Relaxed structures: Fddd RuGa2(010) on Pnma BaH2(001)

3 cells of RuGa2(010) on 2 of BaH2(001), with [301] along [1-10]; the film is strained by −4.6% and −4.8% in the plane and +4.2% along its normal. The learned potential PET-MAD placed the film on the substrate, for up to three pairs of terminations. DFT then relaxed up to 6 Å on each side of the interface, with the rest of the substrate held and the rest of the film rigid, and the same atoms of each slab alone.

The interface (20 Ba, 66 Ga, 40 H and 33 Ru atoms), relaxed in r2SCAN+rVV10:
159
Lattice="4.1273 6.7464 0 -4.1273 6.7464 0 0 0 56" pbc="T T F"
H -3.082 6.551 6.803
H 1.046 6.551 6.803
Ba -1.026 5.079 7.026
Ba 3.101 5.079 7.026
H -1.029 2.511 7.229
H -1.029 9.258 7.229
H 1.034 4.31 8.387
H 1.034 11.056 8.387
Ba 1.034 1.731 8.682
Ba 1.034 8.478 8.682
H -1.035 6.496 9.287
H 3.092 6.496 9.287
H -1.035 3.169 10.33
H -1.035 9.916 10.33
Ba -3.094 5.122 10.853
Ba 1.033 5.122 10.853
H -3.096 7.721 11.196
H 1.031 7.72 11.196
H -1.032 5.764 12.275
H 3.096 5.764 12.275
Ba -1.032 8.365 12.619
Ba 3.095 8.365 12.619
H 1.032 3.572 13.152
H 1.032 10.318 13.152
H -3.095 6.945 14.214
H 1.032 6.945 14.214
Ba -1.032 4.992 14.747
Ba -1.032 11.739 14.747
H -1.032 2.391 15.091
H -1.032 9.137 15.091
H 1.032 4.355 16.188
H 1.032 11.102 16.188
Ba 1.032 1.754 16.533
Ba 1.032 8.501 16.533
H -1.032 6.548 17.066
H 3.096 6.548 17.066
H -1.032 3.174 18.127
H -1.032 9.921 18.127
Ba -3.096 5.127 18.66
Ba 1.032 5.127 18.66
H -3.095 7.728 19.004
H 1.032 7.729 19.004
H -1.03 5.749 20.096
H 3.077 5.749 20.106
Ba -1.025 8.36 20.429
Ba 3.075 8.361 20.433
H 1.017 10.303 20.897
H 1.026 3.524 20.996
H -3.15 6.96 21.988
H 0.993 6.991 22.068
Ba -1.105 4.979 22.555
Ba 3.036 5.015 22.568
H -1.018 9.178 22.887
H -1.144 2.307 22.964
H 0.966 4.332 23.834
H 0.957 11.066 23.786
Ba 1.036 1.853 24.189
Ba 0.924 8.593 24.415
H -1.254 6.682 24.693
H 1.242 6.284 25.754
Ga -1.163 6.051 26.283
Ga -0.951 10.097 26.738
Ga 3.264 7.654 26.912
Ga -0.661 3.67 27.175
Ru 1.186 11.18 27.342
Ru 1.163 6.457 27.371
Ru 1.225 2.068 27.473
Ga -0.736 7.759 28.194
Ga 3.229 5.419 28.265
Ga 1.451 8.973 28.47
Ga -2.883 6.577 28.641
Ga 1.106 4.201 28.844
Ru -0.84 5.498 29.535
Ru 3.268 7.643 29.519
Ru -0.815 9.92 29.496
Ga 1.228 2.012 30.217
Ga 1.217 6.595 30.224
Ga 1.229 11.079 30.165
Ga -0.847 3.188 30.783
Ga -0.827 7.698 30.944
Ga 3.286 5.433 30.962
Ru 1.22 4.292 31.61
Ru -2.9 6.561 31.631
Ru 1.239 8.827 31.628
Ga -0.834 5.438 32.323
Ga 3.294 7.687 32.323
Ga -0.834 9.936 32.323
Ga 1.23 2.066 33.038
Ga 1.23 6.564 33.038
Ga 1.23 11.062 33.038
Ru -0.835 3.188 33.744
Ru 3.292 5.437 33.744
Ru -0.835 7.686 33.744
Ga 1.23 4.312 34.448
Ga -2.897 6.561 34.448
Ga 1.23 8.81 34.448
Ga -0.834 5.437 35.165
Ga 3.294 7.685 35.165
Ga -0.834 9.934 35.165
Ru 1.229 2.063 35.87
Ru 1.229 6.56 35.87
Ru 1.229 11.058 35.87
Ga -0.834 3.19 36.576
Ga 3.294 5.438 36.576
Ga -0.834 7.687 36.576
Ga 1.23 4.315 37.29
Ga -2.898 6.564 37.29
Ga 1.23 8.813 37.29
Ru -0.835 5.437 37.996
Ru 3.292 7.686 37.996
Ru -0.835 9.935 37.996
Ga 1.23 2.063 38.7
Ga 1.23 6.561 38.7
Ga 1.23 11.059 38.7
Ga -0.834 3.188 39.418
Ga 3.294 5.437 39.418
Ga -0.834 7.686 39.418
Ru 1.229 4.311 40.123
Ru -2.899 6.56 40.123
Ru 1.229 8.809 40.123
Ga -0.834 5.438 40.828
Ga 3.294 7.687 40.828
Ga -0.834 9.936 40.828
Ga 1.23 2.066 41.542
Ga 1.23 6.564 41.542
Ga 1.23 11.062 41.542
Ru -0.835 3.188 42.249
Ru 3.292 5.437 42.249
Ru -0.835 7.686 42.249
Ga 1.23 4.312 42.953
Ga -2.897 6.561 42.953
Ga 1.23 8.81 42.953
Ga -0.834 5.437 43.67
Ga 3.294 7.685 43.67
Ga -0.834 9.934 43.67
Ru 1.231 2.063 44.311
Ru 1.231 6.56 44.311
Ru 1.231 11.058 44.311
Ga -0.832 3.189 45.053
Ga 3.296 5.438 45.053
Ga -0.832 7.687 45.053
Ga 1.234 4.315 45.802
Ga -2.893 6.564 45.802
Ga 1.234 8.813 45.802
Ru -0.831 5.437 46.386
Ru 3.296 7.686 46.386
Ru -0.831 9.934 46.386
Ga 1.232 2.065 47.274
Ga 1.232 6.563 47.274
Ga 1.232 11.06 47.274
Ga -0.832 3.19 47.915
Ga 3.295 5.439 47.915
Ga -0.832 7.688 47.915
Ru 1.232 4.311 48.445
Ru -2.895 6.56 48.445
Ru 1.232 8.809 48.445
Ga -0.832 5.438 49.308
Ga 3.296 7.686 49.308
Ga -0.832 9.935 49.308

The strained slab of Fddd RuGa2(010) alone (66 Ga and 33 Ru atoms), relaxed in r2SCAN+rVV10:
99
Lattice="4.1273 6.7464 0 -4.1273 6.7464 0 0 0 35.84" pbc="T T F"
Ga -1.001 5.419 6.568
Ga 3.126 7.668 6.568
Ga -1.001 9.917 6.568
Ru 1.063 2.045 7.36
Ru 1.063 6.543 7.36
Ru 1.063 11.04 7.36
Ga -1 3.17 8.051
Ga 3.127 5.419 8.051
Ga -1 7.668 8.051
Ga 1.063 4.294 8.578
Ga -3.064 6.543 8.578
Ga 1.063 8.792 8.578
Ru -1.001 5.419 9.469
Ru 3.127 7.667 9.469
Ru -1.001 9.916 9.469
Ga 1.063 2.046 10.111
Ga 1.063 6.543 10.111
Ga 1.063 11.041 10.111
Ga -1.001 3.17 10.841
Ga 3.126 5.419 10.841
Ga -1.001 7.668 10.841
Ru 1.063 4.295 11.553
Ru -3.065 6.543 11.553
Ru 1.063 8.792 11.553
Ga -1.001 5.419 12.248
Ga 3.127 7.668 12.248
Ga -1.001 9.917 12.248
Ga 1.063 2.047 12.962
Ga 1.063 6.545 12.962
Ga 1.063 11.042 12.962
Ru -1.002 3.169 13.668
Ru 3.125 5.418 13.668
Ru -1.002 7.667 13.668
Ga 1.063 4.293 14.373
Ga -3.064 6.542 14.373
Ga 1.063 8.79 14.373
Ga -1 5.417 15.09
Ga 3.127 7.666 15.09
Ga -1 9.915 15.09
Ru 1.062 2.043 15.795
Ru 1.062 6.541 15.795
Ru 1.062 11.039 15.795
Ga -1.001 3.17 16.5
Ga 3.127 5.419 16.5
Ga -1.001 7.668 16.5
Ga 1.063 4.296 17.214
Ga -3.065 6.545 17.214
Ga 1.063 8.793 17.214
Ru -1.002 5.418 17.921
Ru 3.125 7.667 17.921
Ru -1.002 9.916 17.921
Ga 1.063 2.044 18.625
Ga 1.063 6.542 18.625
Ga 1.063 11.039 18.625
Ga -1 3.169 19.342
Ga 3.127 5.417 19.342
Ga -1 7.666 19.342
Ru 1.062 4.292 20.047
Ru -3.065 6.541 20.047
Ru 1.062 8.79 20.047
Ga -1.001 5.419 20.753
Ga 3.127 7.668 20.753
Ga -1.001 9.917 20.753
Ga 1.063 2.047 21.467
Ga 1.063 6.545 21.467
Ga 1.063 11.042 21.467
Ru -1.002 3.169 22.173
Ru 3.125 5.418 22.173
Ru -1.002 7.667 22.173
Ga 1.063 4.293 22.877
Ga -3.064 6.542 22.877
Ga 1.063 8.79 22.877
Ga -1 5.417 23.594
Ga 3.127 7.666 23.594
Ga -1 9.915 23.594
Ru 1.064 2.043 24.235
Ru 1.064 6.541 24.235
Ru 1.064 11.039 24.235
Ga -0.999 3.17 24.977
Ga 3.129 5.419 24.977
Ga -0.999 7.668 24.977
Ga 1.067 4.296 25.726
Ga -3.06 6.545 25.726
Ga 1.067 8.793 25.726
Ru -0.998 5.417 26.31
Ru 3.13 7.666 26.31
Ru -0.998 9.915 26.31
Ga 1.065 2.046 27.198
Ga 1.065 6.543 27.198
Ga 1.065 11.041 27.198
Ga -0.999 3.171 27.839
Ga 3.128 5.42 27.839
Ga -0.999 7.668 27.839
Ru 1.065 4.292 28.37
Ru -3.062 6.541 28.37
Ru 1.065 8.79 28.37
Ga -0.998 5.418 29.232
Ga 3.129 7.667 29.232
Ga -0.999 9.916 29.232
